Relaxed point defects in Ca3SiO (Pnma)

Each is one defect in a periodic cell, named by the atoms that it adds and removes. Nearby atoms may have rearranged, and its site needn't be the most stable one. Unless it was free, the lattice is the bulk crystal's, which may come from another functional.

One Ca vacancy (Ca47O16Si16), relaxed in r2SCAN:
79
Lattice="-13.2755 0 0 -6.6377 -9.3962 6.6563 13.2755 18.7923 0" pbc="T T T"
O -13.262 0 0.01
O -6.628 -0.002 0.008
Ca -6.637 2.35 0.048
Si -3.322 2.337 0.004
Si -3.321 7.052 0.005
O -6.628 9.394 0.007
O 0.01 9.393 0.009
Si -3.324 11.735 0.005
Ca 6.667 11.746 0.023
Si 3.304 11.762 0.015
Si 3.308 16.421 0.011
Si 9.953 16.451 0
Ca 0.162 6.977 0.141
Ca 0.169 2.417 0.189
Ca -8.537 4.712 1.528
Ca -11.598 -0.148 1.647
Ca -4.962 -0.034 1.648
Ca -4.962 9.362 1.648
Ca 1.677 9.498 1.647
Ca -1.695 14.11 1.613
Ca -8.283 0.002 1.681
Ca -1.642 0 1.676
Ca -4.988 4.729 1.673
Ca -1.646 9.363 1.671
Ca 4.997 9.36 1.685
Ca 1.65 14.113 1.674
Ca 4.993 14.11 1.691
Ca 8.288 14.122 1.674
Ca -1.437 4.713 1.779
Ca -10.126 2.417 3.139
Ca 3.157 6.977 3.187
O -16.583 -4.7 3.34
O -9.946 -4.699 3.338
Si -13.261 -2.368 3.314
Si -6.633 -2.34 3.324
O -9.968 0 3.316
O -3.326 -0.002 3.319
Si -6.632 2.336 3.323
Ca -3.321 2.35 3.276
O -3.306 4.696 3.337
Ca -3.3 7.042 3.347
Si -6.632 7.053 3.322
O -3.326 9.394 3.319
O 3.311 9.393 3.317
Ca -3.344 11.746 3.306
Si 6.644 11.734 3.32
Si 0.018 11.758 3.31
Ca 3.346 11.752 3.328
Ca -9.923 -2.359 3.384
Ca -3.318 -2.353 3.37
Si -0.076 2.246 3.406
O -9.908 4.694 3.374
Si -0.071 7.154 3.402
Ca 1.548 4.684 4.777
Ca -14.83 -4.735 4.887
Ca -8.326 4.674 4.936
Ca -11.565 -4.718 5.028
Ca -8.244 -4.722 5.023
Ca -11.627 0.03 4.976
Ca -8.311 0.019 5.004
Ca -4.999 -0.004 4.974
Ca -1.678 0.033 5.011
Ca -5.005 4.678 4.977
Ca -4.995 9.429 4.977
Ca -1.666 9.418 4.999
Ca 1.652 9.395 4.979
Ca 4.965 9.415 5.008
Ca -1.741 4.661 5.075
Ca -4.846 -4.712 5.224
Si -16.52 -7.155 6.58
O -13.288 -4.701 6.645
O -6.682 -4.702 6.606
Ca -13.296 -2.354 6.633
Si -3.249 -2.237 6.584
O -6.648 4.697 6.645
O -0.009 4.696 6.645
Ca -6.669 7.037 6.598
Ca 0.004 7.043 6.616
Ca -6.662 2.356 6.654

One interstitial H atom (Ca24HO8Si8), relaxed in r2SCAN with the lattice free:
41
Lattice="-6.6303 0 6.6316 -6.6405 9.414 -0.0101 -13.3013 18.8281 -13.3037" pbc="T T T"
Ca -18.422 23.559 -11.499
Ca -16.538 21.178 -10.108
O -16.625 18.826 -9.967
Si -19.968 25.884 -10
Ca -14.826 18.862 -8.446
Ca -11.515 13.957 -8.17
Ca -18.137 19.005 -8.174
Ca -13.22 16.47 -6.784
O -19.946 23.529 -6.654
Si -23.292 25.885 -6.672
O -6.665 9.412 -6.634
Si -9.946 11.77 -6.625
Ca -20.039 21.174 -6.526
Ca -21.748 23.66 -5.155
Ca -15.108 18.695 -5.145
Ca -11.766 14.13 -4.854
Ca -18.412 18.796 -4.858
Ca -9.888 11.762 -3.456
Si -13.246 16.47 -3.416
O -3.334 4.7 -3.305
O -9.963 9.399 -3.318
Si -13.263 11.765 -3.304
O -16.603 14.128 -3.328
Ca -16.72 16.47 -3.19
H -14.425 16.47 -2.204
Ca -8.183 9.447 -1.783
Ca -14.824 14.08 -1.793
Ca -4.846 4.522 -1.512
Ca -11.504 9.57 -1.529
Ca -6.539 7.056 -0.103
Si -3.296 2.343 0.027
O -6.649 4.712 -0.002
O -6.649 9.401 -0.002
Si -16.675 16.47 0.012
Ca -13.389 11.767 0.126
Ca -8.438 9.248 1.538
Ca -15.078 14.279 1.527
Ca -11.756 9.396 1.788
Si -6.613 2.348 3.348
Ca -10.039 7.056 3.472
Ca -8.165 4.664 4.847

Na in place of one Ca atom (Ca47NaO16Si16, charge -1), relaxed in r2SCAN:
80
Lattice="-13.2755 0 0 -6.6377 9.3962 6.6563 -6.6377 9.3962 -6.6563" pbc="T T T"
O -19.91 9.401 -6.65
O -13.274 9.396 -6.652
Ca -15.02 9.239 -5.076
Ca -8.371 9.246 -5.063
Ca -18.339 9.19 -4.91
Ca -11.697 9.24 -4.915
Ca -9.951 11.747 -3.558
Ca -16.671 11.777 -3.615
O -9.957 4.698 -3.325
O -3.319 4.699 -3.324
Si -6.667 7.033 -3.333
Si -13.308 7.053 -3.329
O -16.604 9.402 -3.334
O -9.964 9.396 -3.334
Si -19.923 11.701 -3.291
Si -13.239 11.737 -3.324
O -23.227 14.094 -3.325
O -16.564 14.088 -3.307
Ca -16.581 7.046 -3.088
Ca -9.961 7.047 -3.113
Ca -8.189 4.538 -1.777
Ca -14.865 13.923 -1.768
Ca -14.837 4.528 -1.733
Ca -8.24 9.536 -1.722
Ca -14.862 9.564 -1.747
Ca -21.514 13.928 -1.721
Ca -18.211 13.931 -1.66
Ca -4.886 4.53 -1.572
Ca -18.184 9.573 -1.59
Ca -11.544 9.559 -1.589
Ca -11.545 13.926 -1.589
Ca -11.493 4.544 -1.5
Ca -13.214 7.021 -0.177
Ca -6.635 7.044 -0.217
Ca -19.902 16.444 -0.224
Ca -13.282 16.441 -0.237
Si -9.887 2.308 -0.045
Si -3.29 2.343 -0.001
O -13.298 4.694 -0.033
O -6.646 4.697 -0.002
Si -16.626 7.042 0.01
Si -9.951 7.103 -0.039
O -13.277 9.396 0.002
O -6.635 9.394 0.007
Si -16.574 11.748 0.001
Si -9.939 11.751 0.007
O -19.919 14.093 -0.003
O -13.282 14.094 -0.003
Si -23.271 16.434 0.008
Si -16.627 16.45 -0.002
Ca -6.657 2.352 0.231
Ca -19.921 11.742 0.216
Ca -13.295 11.747 0.222
Ca -13.22 2.382 0.284
Ca -8.465 4.867 1.54
Ca -14.931 4.871 1.623
Ca -15.017 9.22 1.582
Ca -8.369 9.226 1.599
Ca -21.651 14.263 1.593
Ca -15.032 14.259 1.567
Ca -5.061 4.858 1.745
Ca -18.33 9.235 1.741
Ca -11.697 9.262 1.745
Ca -18.34 14.245 1.748
Ca -11.7 14.255 1.746
Na -11.71 4.9 1.759
Ca -16.608 11.745 3.115
Ca -9.955 11.747 3.108
Si -6.667 7.047 3.323
O -16.6 9.396 3.325
O -9.959 9.396 3.328
Si -19.884 11.741 3.324
Si -13.238 11.752 3.323
Si -13.327 7.094 3.352
Ca -10.009 7.019 3.506
Ca -16.585 7.046 3.551
Ca -14.849 9.554 4.905
Ca -8.224 9.562 4.925
Ca -18.178 9.564 5.071
Ca -11.539 9.551 5.071

Na in place of one Ca atom (Ca47NaO16Si16, charge +1), loosely relaxed in r2SCAN:
80
Lattice="-13.2755 0 0 -6.6377 9.3962 6.6563 -6.6377 9.3962 -6.6563" pbc="T T T"
O -19.913 9.401 -6.624
O -13.277 9.44 -6.612
Ca -18.236 9.24 -5.009
Ca -8.265 9.24 -4.96
Ca -11.581 9.316 -4.979
Ca -14.918 9.31 -4.923
Ca -16.667 11.792 -3.511
Ca -9.884 11.792 -3.51
O -16.599 4.719 -3.298
O -9.953 4.72 -3.297
Si -13.265 7.049 -3.326
O -16.593 9.44 -3.285
O -9.962 9.44 -3.289
Si -13.293 11.787 -3.289
O -23.249 14.158 -3.273
O -16.577 14.159 -3.272
Si -6.624 7.11 -3.246
Si -19.929 11.817 -3.178
Ca -16.49 7.08 -3
Ca -10.069 7.08 -3.009
O -13.294 2.528 -1.728
Ca -14.969 4.241 -1.656
Ca -11.62 4.24 -1.696
Ca -18.295 9.568 -1.675
Ca -8.326 4.613 -1.594
Ca -4.996 4.603 -1.643
Ca -8.314 9.56 -1.623
Ca -14.979 9.709 -1.584
Ca -11.629 9.711 -1.641
Ca -14.963 13.911 -1.577
Ca -11.644 13.908 -1.631
Ca -21.605 14.048 -1.598
Ca -18.276 14.047 -1.648
Ca -13.277 7.163 -0.345
Ca -13.281 16.542 -0.349
Ca -19.91 16.504 -0.153
Ca -6.635 7.092 -0.139
O -6.637 4.753 0.04
O -19.914 9.447 0.047
O -13.276 9.446 0.039
Si -16.622 11.785 -0.007
Si -9.957 11.784 -0.012
O -19.915 14.156 0.035
O -13.277 14.16 0.041
Si -9.874 2.417 0.074
Si -3.428 2.414 0.072
Si -16.547 7.065 0.064
Si -9.978 7.068 0.055
Si -23.205 16.49 0.059
Si -16.601 16.488 0.062
Ca -6.643 2.396 0.233
Ca -19.918 11.81 0.154
Ca -13.274 11.807 0.363
Na -13.271 2.333 0.548
Ca -8.258 4.878 1.741
Ca -4.962 4.878 1.686
Ca -11.522 4.975 1.736
Ca -14.895 9.157 1.747
Ca -11.604 9.159 1.694
Ca -18.219 9.31 1.678
Ca -8.286 9.3 1.723
Ca -21.572 14.307 1.7
Ca -18.217 14.292 1.66
Ca -14.896 14.454 1.725
Ca -11.612 14.452 1.676
Ca -14.974 4.976 1.787
Ca -16.377 11.792 2.984
Ca -10.168 11.792 2.973
Si -19.927 11.813 3.133
Si -6.626 7.1 3.295
Si -13.256 7.061 3.375
O -16.604 9.479 3.375
O -9.945 9.48 3.372
Si -13.287 11.783 3.39
Ca -16.743 7.142 3.672
Ca -9.812 7.142 3.678
Ca -11.611 9.6 5.025
Ca -18.342 9.952 5.04
Ca -14.989 9.595 5.078
Ca -8.249 9.954 5.078

Na in place of one Ca atom (Ca47NaO16Si16, atomic moments summing to 0.2 μB), relaxed in r2SCAN:
80
Lattice="-13.2755 0 0 -6.6377 9.3962 6.6563 -6.6377 9.3962 -6.6563" pbc="T T T"
Ca -18.222 9.016 -5.094
Ca -11.593 9.298 -5.086
Ca -14.902 9.407 -4.913
Ca -8.264 9.369 -4.925
Ca -16.972 11.835 -3.712
Ca -10.063 11.776 -3.494
O -16.668 9.432 -3.363
O -10.018 9.429 -3.353
Si -13.291 11.723 -3.394
O -9.987 4.722 -3.329
O -3.37 4.725 -3.344
Si -13.335 7.078 -3.32
Si -6.706 7.085 -3.323
Si -20.028 11.709 -3.293
Ca -9.979 7.08 -3.204
Ca -16.462 7.075 -3.129
Ca -8.05 4.617 -1.988
Ca -14.832 4.446 -1.917
Ca -14.821 13.845 -1.921
Ca -18.404 9.46 -1.783
Ca -11.751 9.522 -1.765
Ca -21.464 14.016 -1.841
Ca -8.446 9.569 -1.593
Ca -15.095 9.741 -1.635
Ca -4.829 4.731 -1.474
Ca -18.134 14.093 -1.547
Ca -11.506 14.054 -1.501
Ca -11.303 4.631 -1.369
Ca -13.497 16.46 -0.268
Ca -13.43 7.16 -0.236
Si -9.939 2.161 -0.118
Si -10.011 7.147 -0.069
Ca -6.819 7.07 -0.102
Ca -20.023 16.463 -0.124
O -6.694 0.032 -0.018
O -0.038 0.024 -0.002
Si -3.352 2.415 -0.009
O -6.735 4.721 -0.036
Si -16.628 7.085 -0.011
O -13.339 9.445 -0.03
O -6.696 9.424 -0.013
Si -16.663 11.781 -0.003
Si -10.014 11.765 -0.005
O -19.967 14.121 -0.013
O -13.345 14.124 -0.032
Si -23.268 16.438 -0.048
Si -16.674 16.512 -0.016
Ca -6.602 2.383 0.078
Ca -19.888 11.78 0.083
Ca -13.236 11.787 0.205
Ca -12.985 2.349 0.351
O -10.861 3.502 0.666
Ca -8.779 4.699 1.331
Ca -15.2 14.203 1.414
Ca -15.213 4.799 1.535
Ca -21.809 14.154 1.459
Ca -11.602 9.215 1.582
Ca -18.23 9.288 1.551
Ca -14.927 9.347 1.708
Ca -8.269 9.416 1.744
Ca -5.304 4.842 1.846
Ca -11.841 14.354 1.803
Na -11.877 5.091 1.95
Ca -18.495 14.238 1.859
Ca -16.689 11.767 3.144
Ca -10.202 11.775 3.131
O -9.975 4.726 3.344
O -3.399 4.724 3.309
Si -6.697 7.111 3.306
O -16.655 9.421 3.299
O -10.007 9.431 3.314
Si -13.309 11.729 3.292
Si -19.91 11.752 3.3
Ca -16.627 7.071 3.437
Si -13.415 7.147 3.357
Ca -9.854 7.052 3.456
Ca -11.735 9.417 4.896
Ca -18.409 9.46 4.869
Ca -15.036 9.52 5.01
Ca -8.418 9.711 5.074

La in place of one Ca atom (Ca47LaO16Si16, charge +1), relaxed in r2SCAN:
80
Lattice="-13.2755 0 0 -6.6377 9.3962 6.6563 -6.6377 9.3962 -6.6563" pbc="T T T"
Ca -8.396 9.135 -5.062
Ca -15.012 9.222 -5.07
Ca -18.316 9.133 -4.899
Ca -11.708 9.225 -4.902
Ca -16.62 11.745 -3.584
Ca -9.948 11.745 -3.589
Si -19.882 11.744 -3.354
O -16.59 4.703 -3.324
O -9.956 4.704 -3.324
Si -13.305 7.048 -3.332
Si -6.67 7.032 -3.326
O -16.6 9.394 -3.33
O -9.953 9.395 -3.332
Si -13.245 11.745 -3.344
Ca -16.592 7.05 -3.086
Ca -9.944 7.052 -3.09
Ca -8.199 4.534 -1.755
Ca -14.852 4.616 -1.775
Ca -14.853 13.903 -1.752
Ca -14.857 9.586 -1.749
Ca -8.217 9.571 -1.74
Ca -21.489 13.918 -1.744
Ca -4.894 4.525 -1.577
Ca -11.513 4.617 -1.595
Ca -18.167 9.571 -1.573
Ca -11.531 9.589 -1.586
Ca -18.164 13.918 -1.569
Ca -11.526 13.902 -1.583
Ca -6.628 7.047 -0.234
Ca -13.266 7.094 -0.239
Ca -19.903 16.441 -0.234
Ca -13.267 16.395 -0.237
O -6.637 0.002 0.003
Si -9.97 2.348 -0.017
Si -3.24 2.348 -0.016
O -6.637 4.694 0.003
O -13.273 4.751 0.003
Si -16.63 7.058 -0.001
Si -9.988 7.053 0
O -19.913 9.399 0.001
O -13.275 9.413 -0.001
Si -16.568 11.743 0.008
Si -9.916 11.743 0.005
O -19.913 14.089 0.001
O -13.274 14.075 -0.001
Si -23.263 16.437 0.001
Si -16.63 16.433 -0.001
O -13.274 18.739 0.002
Ca -6.651 2.349 0.233
La -13.275 2.35 0.22
Ca -13.283 11.744 0.244
Ca -19.92 11.744 0.256
Ca -8.377 4.872 1.583
Ca -15.036 4.959 1.589
Ca -15.022 9.247 1.584
Ca -8.387 9.219 1.571
Ca -15.025 14.241 1.581
Ca -21.666 14.268 1.567
Ca -18.331 9.225 1.741
Ca -18.335 14.264 1.744
Ca -5.073 4.868 1.758
Ca -11.682 4.961 1.76
Ca -11.696 9.25 1.751
Ca -11.698 14.239 1.755
Ca -16.631 11.744 3.135
Ca -9.924 11.745 3.127
O -16.589 4.698 3.323
O -9.962 4.699 3.326
Si -6.668 7.044 3.325
Si -13.308 7.06 3.33
O -16.593 9.389 3.332
O -9.954 9.39 3.332
Si -13.24 11.745 3.341
Si -19.884 11.745 3.372
Ca -16.582 7.041 3.567
Ca -9.954 7.043 3.572
Ca -8.219 9.477 4.884
Ca -14.84 9.56 4.904
Ca -18.154 9.476 5.057
Ca -11.536 9.569 5.076

La in place of one Ca atom (Ca47LaO16Si16, charge +1), relaxed in HSE06:
80
Lattice="-13.2755 0 0 -6.6377 9.3962 6.6563 -6.6377 9.3962 -6.6563" pbc="T T T"
Ca -8.396 9.138 -5.062
Ca -15.011 9.218 -5.07
Ca -18.315 9.136 -4.899
Ca -11.708 9.221 -4.902
Ca -16.623 11.745 -3.593
Ca -9.941 11.745 -3.596
Si -19.884 11.744 -3.358
O -16.591 4.704 -3.326
O -9.956 4.704 -3.325
Si -13.306 7.049 -3.333
Si -6.671 7.033 -3.328
O -16.6 9.394 -3.33
O -9.952 9.395 -3.332
Si -13.244 11.745 -3.346
Ca -16.593 7.05 -3.082
Ca -9.946 7.052 -3.086
Ca -8.2 4.532 -1.756
Ca -14.855 4.613 -1.777
Ca -14.853 13.901 -1.752
Ca -14.857 9.588 -1.749
Ca -8.218 9.572 -1.739
Ca -21.49 13.916 -1.743
Ca -4.893 4.524 -1.578
Ca -11.512 4.615 -1.598
Ca -18.166 9.573 -1.571
Ca -11.53 9.591 -1.585
Ca -18.163 13.917 -1.567
Ca -11.527 13.899 -1.581
Ca -6.627 7.048 -0.239
Ca -13.268 7.097 -0.241
Ca -19.903 16.441 -0.239
Ca -13.268 16.393 -0.241
O -6.637 0.003 0.002
Si -9.98 2.348 -0.018
Si -3.23 2.348 -0.02
O -13.274 4.745 0.002
O -6.637 4.694 0.002
Si -16.631 7.058 0.001
Si -9.988 7.054 0.002
O -19.913 9.4 0.002
O -13.275 9.415 -0.001
Si -16.569 11.743 0.006
Si -9.916 11.743 0.003
O -19.913 14.089 0.001
O -13.275 14.075 -0.001
Si -23.263 16.437 0.002
Si -16.631 16.433 0.001
O -13.274 18.744 0.002
La -13.278 2.349 0.227
Ca -6.652 2.349 0.24
Ca -13.283 11.745 0.248
Ca -19.92 11.745 0.261
Ca -8.376 4.875 1.584
Ca -15.038 4.956 1.591
Ca -15.022 9.245 1.584
Ca -8.387 9.215 1.57
Ca -15.026 14.243 1.581
Ca -21.666 14.273 1.567
Ca -18.332 9.222 1.741
Ca -18.335 14.268 1.745
Ca -5.074 4.873 1.758
Ca -11.679 4.959 1.76
Ca -11.693 9.249 1.752
Ca -11.697 14.241 1.755
Ca -16.635 11.744 3.133
Ca -9.915 11.744 3.125
O -16.591 4.698 3.325
O -9.962 4.699 3.327
Si -6.668 7.044 3.324
Si -13.309 7.06 3.328
O -16.594 9.388 3.332
O -9.953 9.389 3.331
Si -13.238 11.745 3.343
Si -19.882 11.744 3.379
Ca -16.584 7.041 3.572
Ca -9.955 7.043 3.576
Ca -8.22 9.479 4.884
Ca -14.841 9.561 4.904
Ca -18.153 9.478 5.056
Ca -11.534 9.57 5.076

La in place of one Ca atom (Ca47LaO16Si16, atomic moments summing to 0.3 μB), relaxed in HSE06:
80
Lattice="-13.2755 0 0 -6.6377 9.3962 6.6563 -6.6377 9.3962 -6.6563" pbc="T T T"
Ca -8.396 9.142 -5.066
Ca -15.01 9.219 -5.069
Ca -18.315 9.142 -4.901
Ca -11.706 9.22 -4.902
Ca -16.616 11.751 -3.585
Ca -9.947 11.751 -3.59
Si -19.886 11.747 -3.368
O -16.59 4.708 -3.326
O -9.954 4.709 -3.326
Si -6.669 7.04 -3.328
Si -13.304 7.054 -3.329
O -16.6 9.401 -3.331
O -9.95 9.403 -3.333
Si -13.242 11.745 -3.348
Ca -16.6 7.056 -3.091
Ca -9.938 7.058 -3.096
Ca -8.194 4.542 -1.76
Ca -14.85 4.639 -1.781
Ca -14.849 13.917 -1.756
Ca -14.857 9.576 -1.748
Ca -8.218 9.567 -1.736
Ca -21.487 13.927 -1.744
Ca -4.89 4.532 -1.575
Ca -11.507 4.638 -1.596
Ca -18.164 9.569 -1.569
Ca -11.529 9.582 -1.585
Ca -18.159 13.926 -1.563
Ca -11.522 13.913 -1.58
Ca -13.266 7.092 -0.225
Ca -6.625 7.051 -0.236
Ca -19.9 16.445 -0.236
Ca -13.265 16.398 -0.227
O -6.635 0.008 0.004
Si -9.979 2.351 -0.018
Si -3.236 2.352 -0.02
O -13.272 4.743 0.003
O -6.636 4.696 0.003
Si -16.632 7.06 -0.005
Si -9.985 7.058 -0.003
O -19.911 9.405 0.004
O -13.274 9.415 0.001
Si -16.575 11.747 0.011
Si -9.912 11.746 0.006
O -19.913 14.091 0.002
O -13.273 14.078 -0.001
Si -23.261 16.438 -0.002
Si -16.628 16.434 -0.002
O -13.273 18.746 0
La -13.283 2.346 0.218
Ca -6.653 2.352 0.236
Ca -13.284 11.746 0.235
Ca -19.921 11.748 0.263
Ca -8.379 4.88 1.581
Ca -15.04 4.96 1.585
Ca -15.021 9.25 1.586
Ca -8.387 9.212 1.569
Ca -15.025 14.243 1.579
Ca -21.669 14.282 1.563
Ca -18.327 9.219 1.739
Ca -18.335 14.276 1.746
Ca -5.076 4.879 1.762
Ca -11.682 4.962 1.763
Ca -11.691 9.256 1.752
Ca -11.699 14.238 1.759
Ca -16.636 11.75 3.14
Ca -9.909 11.749 3.133
O -16.588 4.703 3.323
O -9.962 4.704 3.327
Si -6.666 7.047 3.33
Si -13.306 7.063 3.33
O -16.592 9.395 3.332
O -9.951 9.395 3.331
Si -13.24 11.746 3.338
Si -19.883 11.746 3.381
Ca -16.574 7.046 3.562
Ca -9.963 7.048 3.567
Ca -8.22 9.461 4.884
Ca -14.838 9.557 4.905
Ca -18.152 9.462 5.056
Ca -11.533 9.567 5.076
